Relaxed structures from a DFT study of Fe on Cu's site at the 1/2⟨110⟩ edge dislocation in Cu (Fm-3m)

They can include metastable forms and reference structures, such as a clean host or a free molecule. Learned potentials proposed many of the starting structures, and made any amorphous part.

The defect in the dipole's cell (Cu743Fe, net moment 2.6 μB), relaxed in PBEsol with the first 502 atoms held:
744
Lattice="39.2928 0 0 0.0652 24.6673 2.1821 0 0 8.7284" pbc="T T T"
Cu 12.999 1.242 0.629
Cu 15.63 1.194 0.639
Cu 18.799 7.198 0.646
Cu 26.096 0.787 0.714
Cu 28.706 0.751 0.716
Cu 31.32 0.75 0.717
Cu 33.928 0.782 0.716
Cu 23.487 0.863 0.704
Cu 36.534 0.855 0.705
Cu 20.872 0.974 0.684
Cu 39.145 0.963 0.687
Cu 18.251 1.096 0.66
Cu 4.413 7.314 0.707
Cu 16.393 7.328 0.745
Cu 6.801 7.376 0.841
Cu 14.007 7.36 0.882
Cu 9.194 7.347 0.952
Cu 11.606 7.337 0.968
Cu 11.69 3.262 1.247
Cu 1.09 3.043 1.344
Cu 19.637 3.057 1.338
Cu 3.714 3.163 1.313
Cu 6.355 3.248 1.277
Cu 14.358 3.248 1.267
Cu 17.007 3.177 1.303
Cu 9.016 3.266 1.251
Cu 25.071 9.005 1.345
Cu 27.552 8.967 1.328
Cu 30.038 8.955 1.322
Cu 32.524 8.962 1.328
Cu 35.009 8.998 1.342
Cu 27.433 2.8 1.384
Cu 30.016 2.782 1.385
Cu 32.599 2.797 1.386
Cu 35.184 2.846 1.381
Cu 22.25 2.94 1.364
Cu 24.846 2.852 1.379
Cu 37.776 2.931 1.367
Cu 22.6 9.085 1.366
Cu 37.483 9.075 1.36
Cu 0.648 9.191 1.385
Cu 20.147 9.207 1.397
Cu 17.708 9.346 1.448
Cu 25.18 15.216 1.362
Cu 34.923 15.206 1.37
Cu 22.742 15.31 1.433
Cu 15.269 9.433 1.52
Cu 20.303 15.45 1.482
Cu 17.848 15.568 1.511
Cu 12.832 9.444 1.587
Cu 10.356 5.27 1.825
Cu 13.034 5.269 1.841
Cu 4.961 5.233 1.935
Cu 15.742 5.24 1.909
Cu 7.671 5.276 1.856
Cu 28.846 17.306 1.912
Cu 31.258 17.299 1.918
Cu 21.044 5.02 2.031
Cu 38.989 5.01 2.039
Cu 2.3 5.124 2.001
Cu 18.425 5.138 1.986
Cu 26.448 17.282 2.005
Cu 33.654 17.268 2.021
Cu 28.745 4.833 2.072
Cu 31.298 4.831 2.073
Cu 23.625 4.925 2.056
Cu 26.189 4.862 2.068
Cu 33.853 4.858 2.071
Cu 36.414 4.918 2.061
Cu 28.811 11.034 2.053
Cu 31.277 11.031 2.054
Cu 33.744 11.046 2.075
Cu 23.883 11.112 2.106
Cu 26.346 11.054 2.075
Cu 36.209 11.102 2.103
Cu 21.429 11.22 2.137
Cu 24.061 17.325 2.143
Cu 18.982 11.357 2.171
Cu 16.533 11.468 2.212
Cu 21.652 17.459 2.234
Cu 27.432 23.404 2.246
Cu 30.076 23.39 2.249
Cu 32.718 23.4 2.246
Cu 24.803 23.457 2.235
Cu 35.344 23.451 2.234
Cu 22.181 23.559 2.213
Cu 19.561 23.681 2.189
Cu 16.947 23.789 2.17
Cu 19.193 17.585 2.266
Cu 14.316 1.224 2.814
Cu 16.941 1.15 2.831
Cu 24.998 6.94 2.784
Cu 27.512 6.899 2.781
Cu 30.03 6.886 2.78
Cu 32.547 6.896 2.782
Cu 35.064 6.934 2.784
Cu 22.495 7.017 2.787
Cu 37.572 7.008 2.784
Cu 0.765 7.115 2.794
Cu 20.02 7.13 2.805
Cu 3.209 7.248 2.841
Cu 25.143 13.148 2.826
Cu 27.597 13.119 2.782
Cu 30.048 13.114 2.764
Cu 32.5 13.112 2.784
Cu 34.956 13.138 2.828
Cu 30.013 0.746 2.898
Cu 24.791 0.82 2.893
Cu 27.4 0.765 2.898
Cu 32.625 0.761 2.899
Cu 35.231 0.814 2.894
Cu 22.18 0.915 2.877
Cu 37.838 0.906 2.879
Cu 19.562 1.036 2.854
Cu 17.591 7.269 2.869
Cu 22.69 13.235 2.871
Cu 20.244 13.369 2.907
Cu 17.794 13.494 2.938
Cu 5.608 7.36 2.953
Cu 15.2 7.36 2.996
Cu 20.692 19.578 3.042
Cu 18.099 19.684 3.009
Cu 12.81 7.347 3.118
Cu 7.995 7.365 3.088
Cu 23.334 19.458 3.099
Cu 10.399 7.336 3.155
Cu 26.039 19.384 3.182
Cu 28.735 19.375 3.229
Cu 31.409 19.37 3.226
Cu 34.108 19.375 3.173
Cu 7.683 3.263 3.444
Cu 10.353 3.264 3.428
Cu 13.026 3.259 3.437
Cu 20.946 2.996 3.534
Cu 39.077 2.984 3.539
Cu 2.4 3.104 3.512
Cu 18.324 3.12 3.504
Cu 5.032 3.214 3.477
Cu 15.685 3.222 3.467
Cu 23.833 9.04 3.537
Cu 26.311 8.982 3.518
Cu 28.795 8.958 3.506
Cu 31.281 8.956 3.506
Cu 33.767 8.975 3.517
Cu 36.248 9.031 3.533
Cu 26.4 15.2 3.506
Cu 28.835 15.202 3.456
Cu 31.267 15.197 3.458
Cu 33.703 15.189 3.514
Cu 26.14 2.821 3.565
Cu 28.725 2.787 3.567
Cu 31.308 2.786 3.568
Cu 33.891 2.817 3.567
Cu 23.549 2.892 3.555
Cu 36.479 2.884 3.558
Cu 21.371 9.142 3.562
Cu 38.715 9.129 3.553
Cu 18.926 9.278 3.602
Cu 36.143 15.245 3.589
Cu 23.96 15.253 3.582
Cu 21.523 15.38 3.643
Cu 14.05 9.445 3.74
Cu 16.489 9.4 3.664
Cu 19.077 15.513 3.68
Cu 16.613 15.611 3.704
Cu 22.108 21.536 3.732
Cu 19.487 21.659 3.703
Cu 16.885 21.76 3.683
Cu 24.745 21.429 3.769
Cu 27.402 21.386 3.801
Cu 30.075 21.38 3.811
Cu 32.746 21.379 3.798
Cu 35.399 21.422 3.766
Cu 9.018 5.274 4.016
Cu 11.693 5.269 4.009
Cu 17.093 5.196 4.133
Cu 6.315 5.265 4.074
Cu 14.385 5.262 4.051
Cu 27.644 17.294 4.13
Cu 30.053 17.308 4.084
Cu 32.459 17.282 4.141
Cu 24.909 4.889 4.246
Cu 35.132 4.884 4.25
Cu 22.338 4.968 4.228
Cu 37.699 4.961 4.234
Cu 0.993 5.065 4.204
Cu 19.741 5.077 4.194
Cu 3.622 5.183 4.154
Cu 27.579 11.041 4.244
Cu 30.044 11.031 4.232
Cu 32.511 11.035 4.245
Cu 27.468 4.844 4.253
Cu 30.021 4.828 4.255
Cu 32.575 4.841 4.255
Cu 25.114 11.077 4.273
Cu 34.978 11.068 4.271
Cu 37.438 11.149 4.3
Cu 22.654 11.16 4.304
Cu 20.205 11.288 4.336
Cu 25.255 17.287 4.257
Cu 34.846 17.277 4.274
Cu 15.642 23.831 4.346
Cu 17.758 11.419 4.373
Cu 15.305 11.501 4.418
Cu 22.862 17.388 4.38
Cu 20.428 17.526 4.438
Cu 26.115 23.425 4.424
Cu 28.753 23.394 4.43
Cu 31.399 23.391 4.43
Cu 34.033 23.419 4.424
Cu 23.492 23.503 4.407
Cu 36.653 23.495 4.406
Cu 20.87 23.62 4.383
Cu 18.253 23.739 4.361
Cu 17.949 17.636 4.453
Cu 20.872 0.974 5.048
Cu 18.251 1.096 5.024
Cu 12.999 1.242 4.993
Cu 15.63 1.194 5.003
Cu 26.254 6.915 4.964
Cu 28.771 6.889 4.962
Cu 31.288 6.888 4.963
Cu 33.806 6.911 4.966
Cu 23.744 6.974 4.967
Cu 36.32 6.966 4.966
Cu 21.253 7.069 4.975
Cu 38.819 7.058 4.969
Cu 1.993 7.179 4.992
Cu 18.799 7.198 5.011
Cu 26.37 13.128 4.984
Cu 28.823 13.116 4.951
Cu 31.274 13.112 4.952
Cu 33.728 13.119 4.987
Cu 23.916 13.183 5.031
Cu 36.183 13.174 5.033
Cu 26.096 0.787 5.079
Cu 28.706 0.751 5.08
Cu 31.32 0.75 5.081
Cu 33.928 0.782 5.08
Cu 23.487 0.863 5.068
Cu 36.534 0.855 5.07
Cu 39.145 0.963 5.051
Cu 4.413 7.314 5.071
Cu 16.393 7.328 5.109
Cu 21.467 13.3 5.072
Cu 19.02 13.436 5.105
Cu 16.565 13.54 5.136
Cu 6.801 7.376 5.206
Cu 14.007 7.36 5.246
Cu 22.005 19.517 5.248
Cu 19.391 19.634 5.205
Cu 16.812 19.727 5.182
Cu 9.194 7.347 5.316
Cu 11.606 7.337 5.332
Cu 24.681 19.411 5.322
Cu 35.464 19.403 5.313
Cu 27.392 19.376 5.395
Cu 30.071 19.374 5.415
Cu 32.754 19.367 5.389
Cu 6.355 3.248 5.641
Cu 14.358 3.248 5.632
Cu 9.016 3.266 5.615
Cu 11.69 3.262 5.612
Cu 30.051 15.202 5.632
Cu 27.433 2.8 5.749
Cu 35.184 2.846 5.746
Cu 22.25 2.94 5.728
Cu 24.846 2.852 5.743
Cu 37.776 2.931 5.731
Cu 1.09 3.043 5.708
Cu 19.637 3.057 5.702
Cu 3.714 3.163 5.677
Cu 17.007 3.177 5.668
Cu 25.071 9.005 5.709
Cu 27.552 8.967 5.693
Cu 30.038 8.955 5.686
Cu 32.524 8.962 5.692
Cu 35.009 8.998 5.707
Cu 22.6 9.085 5.73
Cu 37.483 9.075 5.724
Cu 25.18 15.216 5.727
Cu 27.619 15.199 5.657
Cu 32.484 15.189 5.662
Cu 34.923 15.206 5.734
Cu 30.016 2.782 5.75
Cu 32.599 2.797 5.75
Cu 0.648 9.191 5.75
Cu 20.147 9.207 5.761
Cu 17.708 9.346 5.812
Cu 22.742 15.31 5.798
Cu 20.303 15.45 5.846
Cu 15.269 9.433 5.884
Cu 17.848 15.568 5.875
Cu 23.424 21.477 5.933
Cu 20.795 21.598 5.898
Cu 18.184 21.713 5.874
Cu 12.832 9.444 5.951
Cu 26.071 21.399 5.969
Cu 28.737 21.382 5.991
Cu 31.411 21.378 5.99
Cu 34.075 21.391 5.966
Cu 7.671 5.276 6.22
Cu 10.356 5.27 6.189
Cu 13.034 5.268 6.205
Cu 18.425 5.138 6.35
Cu 4.961 5.233 6.299
Cu 15.742 5.24 6.273
Cu 28.846 17.306 6.276
Cu 31.258 17.299 6.282
Cu 28.745 4.833 6.436
Cu 31.298 4.831 6.437
Cu 23.625 4.925 6.421
Cu 26.189 4.862 6.432
Cu 33.853 4.858 6.435
Cu 36.414 4.918 6.425
Cu 21.044 5.02 6.395
Cu 38.989 5.01 6.403
Cu 2.3 5.124 6.365
Cu 28.811 11.034 6.417
Cu 31.277 11.031 6.418
Cu 33.744 11.046 6.439
Cu 26.346 11.054 6.439
Cu 26.448 17.282 6.369
Cu 33.654 17.268 6.385
Cu 23.883 11.112 6.471
Cu 36.209 11.102 6.468
Cu 21.429 11.22 6.501
Cu 18.982 11.357 6.535
Cu 24.061 17.325 6.507
Cu 16.947 23.789 6.534
Cu 16.533 11.468 6.577
Cu 21.652 17.459 6.599
Cu 19.193 17.585 6.631
Cu 27.432 23.404 6.61
Cu 30.076 23.39 6.613
Cu 32.718 23.4 6.61
Cu 24.803 23.457 6.599
Cu 35.344 23.451 6.598
Cu 22.181 23.559 6.577
Cu 19.561 23.681 6.553
Cu 24.998 6.94 7.148
Cu 27.512 6.899 7.145
Cu 30.03 6.886 7.144
Cu 32.547 6.896 7.146
Cu 35.064 6.934 7.148
Cu 37.572 7.008 7.148
Cu 27.597 13.119 7.146
Cu 30.049 13.114 7.128
Cu 32.5 13.112 7.148
Cu 22.18 0.915 7.241
Cu 37.838 0.906 7.243
Cu 19.562 1.036 7.218
Cu 14.316 1.224 7.178
Cu 16.941 1.15 7.195
Cu 22.495 7.017 7.151
Cu 0.765 7.115 7.157
Cu 20.02 7.13 7.168
Cu 3.209 7.248 7.204
Cu 17.591 7.269 7.233
Cu 25.143 13.148 7.19
Cu 34.956 13.138 7.192
Cu 22.69 13.235 7.235
Cu 30.013 0.746 7.262
Cu 24.791 0.82 7.256
Cu 27.4 0.765 7.262
Cu 32.625 0.761 7.263
Cu 35.231 0.814 7.258
Cu 5.608 7.36 7.316
Cu 20.244 13.369 7.271
Cu 17.794 13.494 7.303
Cu 15.2 7.36 7.36
Cu 20.692 19.578 7.406
Cu 18.099 19.684 7.374
Cu 10.399 7.336 7.519
Cu 12.809 7.347 7.482
Cu 7.995 7.365 7.452
Cu 26.039 19.384 7.546
Cu 34.108 19.375 7.537
Cu 23.334 19.458 7.463
Cu 28.735 19.375 7.593
Cu 31.409 19.37 7.59
Cu 5.032 3.214 7.841
Cu 15.685 3.222 7.83
Cu 7.683 3.263 7.808
Cu 10.353 3.264 7.792
Cu 13.026 3.259 7.801
Cu 28.835 15.202 7.82
Cu 31.267 15.197 7.823
Cu 26.14 2.821 7.929
Cu 28.725 2.787 7.931
Cu 31.308 2.786 7.932
Cu 33.891 2.817 7.931
Cu 23.549 2.892 7.919
Cu 36.479 2.884 7.921
Cu 20.946 2.996 7.898
Cu 39.077 2.984 7.902
Cu 2.4 3.104 7.875
Cu 18.324 3.12 7.868
Cu 23.833 9.04 7.901
Cu 26.311 8.982 7.882
Cu 28.795 8.958 7.869
Cu 31.281 8.956 7.869
Cu 33.767 8.975 7.881
Cu 36.248 9.031 7.896
Cu 21.371 9.142 7.926
Cu 38.715 9.129 7.917
Cu 26.4 15.2 7.871
Cu 33.703 15.189 7.878
Cu 23.96 15.253 7.947
Cu 18.926 9.278 7.965
Cu 16.489 9.4 8.028
Cu 36.143 15.245 7.954
Cu 21.523 15.379 8.007
Cu 19.077 15.513 8.045
Cu 16.885 21.76 8.048
Cu 14.05 9.445 8.104
Cu 16.613 15.611 8.069
Cu 24.745 21.429 8.134
Cu 35.399 21.422 8.13
Cu 22.108 21.536 8.097
Cu 19.487 21.659 8.067
Cu 27.402 21.386 8.165
Cu 30.075 21.38 8.176
Cu 32.746 21.379 8.162
Cu 6.315 5.265 8.438
Cu 9.018 5.274 8.38
Cu 11.693 5.269 8.373
Cu 14.385 5.262 8.414
Cu 30.053 17.308 8.448
Cu 3.622 5.183 8.518
Cu 17.093 5.196 8.497
Cu 27.644 17.294 8.494
Cu 32.459 17.282 8.506
Cu 27.468 4.844 8.616
Cu 30.021 4.828 8.618
Cu 32.575 4.841 8.619
Cu 24.909 4.889 8.609
Cu 35.132 4.884 8.613
Cu 22.338 4.968 8.592
Cu 37.699 4.961 8.597
Cu 0.993 5.065 8.568
Cu 19.741 5.077 8.558
Cu 27.579 11.041 8.608
Cu 30.044 11.031 8.596
Cu 32.511 11.035 8.608
Cu 25.114 11.077 8.637
Cu 34.978 11.068 8.635
Cu 25.255 17.287 8.622
Cu 34.846 17.277 8.638
Cu 37.438 11.149 8.663
Cu 22.654 11.16 8.668
Cu 20.205 11.288 8.699
Cu 17.758 11.419 8.737
Cu 22.862 17.388 8.744
Cu 20.87 23.62 8.748
Cu 18.253 23.739 8.725
Cu 15.642 23.831 8.711
Cu 15.305 11.501 8.782
Cu 20.428 17.526 8.803
Cu 17.949 17.636 8.818
Cu 26.115 23.425 8.789
Cu 28.753 23.394 8.795
Cu 31.399 23.391 8.795
Cu 34.033 23.419 8.789
Cu 23.492 23.503 8.771
Cu 36.653 23.495 8.771
Cu 26.254 6.915 9.328
Cu 28.771 6.889 9.326
Cu 31.288 6.888 9.327
Cu 33.806 6.911 9.329
Cu 23.744 6.974 9.331
Cu 36.32 6.966 9.33
Cu 21.253 7.069 9.338
Cu 38.819 7.058 9.332
Cu 26.37 13.128 9.349
Cu 28.823 13.116 9.315
Cu 31.274 13.112 9.317
Cu 1.993 7.179 9.356
Cu 33.728 13.119 9.352
Cu 23.916 13.183 9.396
Cu 36.183 13.174 9.398
Cu 21.467 13.3 9.436
Cu 19.02 13.436 9.47
Cu 16.565 13.54 9.501
Cu 16.812 19.727 9.546
Cu 22.005 19.517 9.613
Cu 19.391 19.634 9.57
Cu 24.681 19.411 9.687
Cu 35.464 19.403 9.677
Cu 27.392 19.376 9.76
Cu 30.071 19.374 9.78
Cu 32.754 19.367 9.753
Cu 27.619 15.199 10.022
Cu 30.051 15.202 9.997
Cu 32.484 15.189 10.027
Cu 18.184 21.713 10.239
Cu 26.071 21.399 10.334
Cu 34.075 21.391 10.331
Cu 23.424 21.477 10.297
Cu 20.795 21.598 10.263
Cu 28.737 21.382 10.356
Cu 31.411 21.378 10.355
Cu 5.089 1.185 0.643
Cu 7.713 1.241 0.63
Cu 10.354 1.254 0.627
Cu 2.47 1.083 0.665
Cu 3.089 9.328 1.431
Cu 37.361 15.303 1.44
Cu 5.527 9.432 1.498
Cu 0.508 15.44 1.487
Cu 2.964 15.56 1.514
Cu 5.437 15.641 1.531
Cu 15.376 15.644 1.532
Cu 7.921 15.681 1.546
Cu 12.894 15.679 1.548
Cu 10.4 9.442 1.607
Cu 7.966 9.455 1.571
Cu 10.407 15.69 1.554
Cu 38.664 11.207 2.132
Cu 1.818 11.342 2.164
Cu 4.266 11.461 2.203
Cu 6.72 11.52 2.249
Cu 36.041 17.319 2.158
Cu 38.456 17.452 2.243
Cu 37.963 23.55 2.213
Cu 1.288 23.669 2.191
Cu 3.9 23.779 2.172
Cu 6.506 23.858 2.159
Cu 9.114 23.893 2.159
Cu 11.727 23.894 2.16
Cu 14.338 23.863 2.161
Cu 9.175 11.532 2.285
Cu 11.625 11.529 2.29
Cu 14.078 11.518 2.259
Cu 1.627 17.576 2.271
Cu 4.12 17.67 2.274
Cu 6.636 17.729 2.274
Cu 14.189 17.732 2.275
Cu 16.699 17.678 2.273
Cu 9.158 17.755 2.277
Cu 11.671 17.756 2.278
Cu 3.78 1.138 2.835
Cu 6.399 1.22 2.817
Cu 9.031 1.251 2.809
Cu 11.678 1.251 2.809
Cu 1.16 1.023 2.858
Cu 37.408 13.226 2.872
Cu 0.561 13.357 2.907
Cu 3.01 13.484 2.938
Cu 5.47 13.571 2.966
Cu 7.936 13.608 2.993
Cu 10.403 13.613 3.007
Cu 12.869 13.604 2.997
Cu 15.334 13.572 2.97
Cu 0.148 19.568 3.039
Cu 2.738 19.674 3.009
Cu 5.306 19.753 2.991
Cu 7.864 19.8 2.985
Cu 10.418 19.815 2.985
Cu 12.972 19.803 2.987
Cu 15.53 19.761 2.993
Cu 36.806 19.451 3.092
Cu 1.87 9.259 3.587
Cu 4.308 9.389 3.644
Cu 38.579 15.371 3.648
Cu 6.747 9.451 3.72
Cu 1.733 15.503 3.684
Cu 4.198 15.605 3.705
Cu 6.678 15.664 3.721
Cu 9.165 15.687 3.733
Cu 11.651 15.687 3.734
Cu 14.135 15.666 3.723
Cu 38.032 21.528 3.731
Cu 1.357 21.648 3.704
Cu 3.957 21.751 3.684
Cu 6.545 21.823 3.671
Cu 14.296 21.828 3.675
Cu 9.128 21.857 3.672
Cu 11.711 21.858 3.673
Cu 9.183 9.448 3.778
Cu 11.616 9.44 3.785
Cu 0.595 11.274 4.329
Cu 5.204 23.822 4.347
Cu 7.809 23.879 4.341
Cu 10.42 23.898 4.342
Cu 13.033 23.882 4.342
Cu 3.04 11.404 4.364
Cu 5.493 11.5 4.407
Cu 37.243 17.383 4.392
Cu 0.389 17.517 4.443
Cu 39.272 23.609 4.384
Cu 2.595 23.728 4.363
Cu 7.948 11.531 4.452
Cu 10.401 11.527 4.474
Cu 12.851 11.526 4.461
Cu 2.87 17.627 4.458
Cu 5.379 17.703 4.456
Cu 7.895 17.745 4.457
Cu 12.93 17.747 4.458
Cu 15.445 17.709 4.456
Cu 10.414 17.758 4.462
Cu 2.47 1.082 5.029
Cu 5.089 1.185 5.007
Cu 7.713 1.241 4.994
Cu 10.354 1.254 4.991
Cu 38.631 13.29 5.072
Cu 1.784 13.424 5.105
Cu 4.238 13.531 5.133
Cu 6.703 13.593 5.162
Cu 9.171 13.609 5.184
Cu 11.636 13.61 5.187
Cu 14.101 13.593 5.167
Cu 38.132 19.509 5.244
Cu 1.447 19.623 5.204
Cu 4.023 19.718 5.18
Cu 6.586 19.78 5.17
Cu 9.142 19.812 5.166
Cu 11.694 19.812 5.168
Cu 14.249 19.786 5.171
Cu 3.089 9.328 5.795
Cu 37.361 15.303 5.804
Cu 5.527 9.432 5.862
Cu 7.966 9.455 5.936
Cu 0.508 15.44 5.851
Cu 2.964 15.559 5.878
Cu 5.437 15.641 5.895
Cu 15.375 15.644 5.896
Cu 7.921 15.681 5.91
Cu 10.407 15.689 5.917
Cu 12.893 15.679 5.912
Cu 36.717 21.47 5.93
Cu 39.343 21.589 5.898
Cu 2.659 21.703 5.875
Cu 5.252 21.791 5.859
Cu 7.837 21.843 5.853
Cu 13.004 21.847 5.855
Cu 15.59 21.799 5.86
Cu 10.42 21.862 5.855
Cu 10.399 9.442 5.971
Cu 38.664 11.208 6.496
Cu 1.818 11.342 6.528
Cu 36.039 17.319 6.522
Cu 3.901 23.779 6.536
Cu 6.506 23.857 6.524
Cu 9.113 23.892 6.523
Cu 11.727 23.894 6.524
Cu 14.338 23.862 6.525
Cu 4.266 11.461 6.567
Cu 6.72 11.522 6.613
Cu 9.174 11.533 6.65
Cu 14.078 11.518 6.624
Cu 38.454 17.452 6.607
Cu 1.621 17.576 6.635
Cu 4.123 17.67 6.638
Fe 6.636 17.729 6.638
Cu 14.19 17.732 6.64
Cu 16.701 17.677 6.637
Cu 9.154 17.755 6.641
Cu 11.677 17.756 6.642
Cu 37.963 23.55 6.577
Cu 1.288 23.67 6.555
Cu 11.625 11.528 6.654
Cu 1.159 1.024 7.223
Cu 3.78 1.138 7.199
Cu 6.399 1.221 7.18
Cu 9.031 1.251 7.174
Cu 11.678 1.252 7.174
Cu 37.408 13.226 7.235
Cu 0.561 13.357 7.272
Cu 3.01 13.484 7.301
Cu 5.47 13.57 7.33
Cu 15.334 13.572 7.334
Cu 10.418 19.816 7.35
Cu 7.936 13.607 7.358
Cu 10.403 13.613 7.371
Cu 12.869 13.604 7.362
Cu 0.148 19.568 7.403
Cu 2.737 19.675 7.373
Cu 5.306 19.753 7.356
Cu 7.864 19.8 7.351
Cu 12.971 19.803 7.351
Cu 15.529 19.761 7.357
Cu 36.807 19.451 7.456
Cu 1.87 9.258 7.951
Cu 4.307 9.389 8.008
Cu 38.58 15.372 8.013
Cu 1.734 15.504 8.048
Cu 3.954 21.754 8.049
Cu 6.545 21.823 8.037
Cu 14.295 21.827 8.039
Cu 9.13 21.86 8.037
Cu 11.712 21.859 8.037
Cu 9.183 9.448 8.142
Cu 6.747 9.452 8.083
Cu 4.198 15.605 8.07
Cu 6.678 15.666 8.085
Cu 9.165 15.687 8.098
Cu 11.65 15.687 8.098
Cu 14.135 15.666 8.087
Cu 38.033 21.528 8.095
Cu 1.356 21.649 8.068
Cu 11.616 9.441 8.15
Cu 0.596 11.274 8.694
Cu 3.041 11.406 8.729
Cu 39.272 23.609 8.748
Cu 2.593 23.73 8.728
Cu 5.204 23.822 8.711
Cu 7.809 23.879 8.705
Cu 10.422 23.9 8.706
Cu 13.033 23.883 8.706
Cu 5.492 11.5 8.771
Cu 7.948 11.531 8.816
Cu 10.4 11.53 8.839
Cu 12.851 11.526 8.825
Cu 37.243 17.383 8.755
Cu 0.389 17.517 8.81
Cu 2.87 17.627 8.817
Cu 5.379 17.705 8.82
Cu 7.894 17.747 8.821
Cu 12.93 17.747 8.824
Cu 15.445 17.709 8.82
Cu 10.415 17.759 8.822
Cu 38.631 13.289 9.436
Cu 1.785 13.425 9.469
Cu 4.239 13.534 9.498
Cu 6.703 13.592 9.528
Cu 9.169 13.612 9.549
Cu 14.102 13.593 9.531
Cu 4.023 19.718 9.545
Cu 6.586 19.782 9.534
Cu 9.142 19.812 9.532
Cu 11.695 19.813 9.532
Cu 14.25 19.786 9.535
Cu 11.635 13.611 9.551
Cu 38.131 19.509 9.608
Cu 1.446 19.624 9.568
Cu 2.658 21.703 10.239
Cu 5.252 21.791 10.223
Cu 7.837 21.843 10.218
Cu 13.003 21.847 10.22
Cu 15.589 21.799 10.224
Cu 10.42 21.862 10.218
Cu 36.717 21.47 10.294
Cu 39.343 21.589 10.263
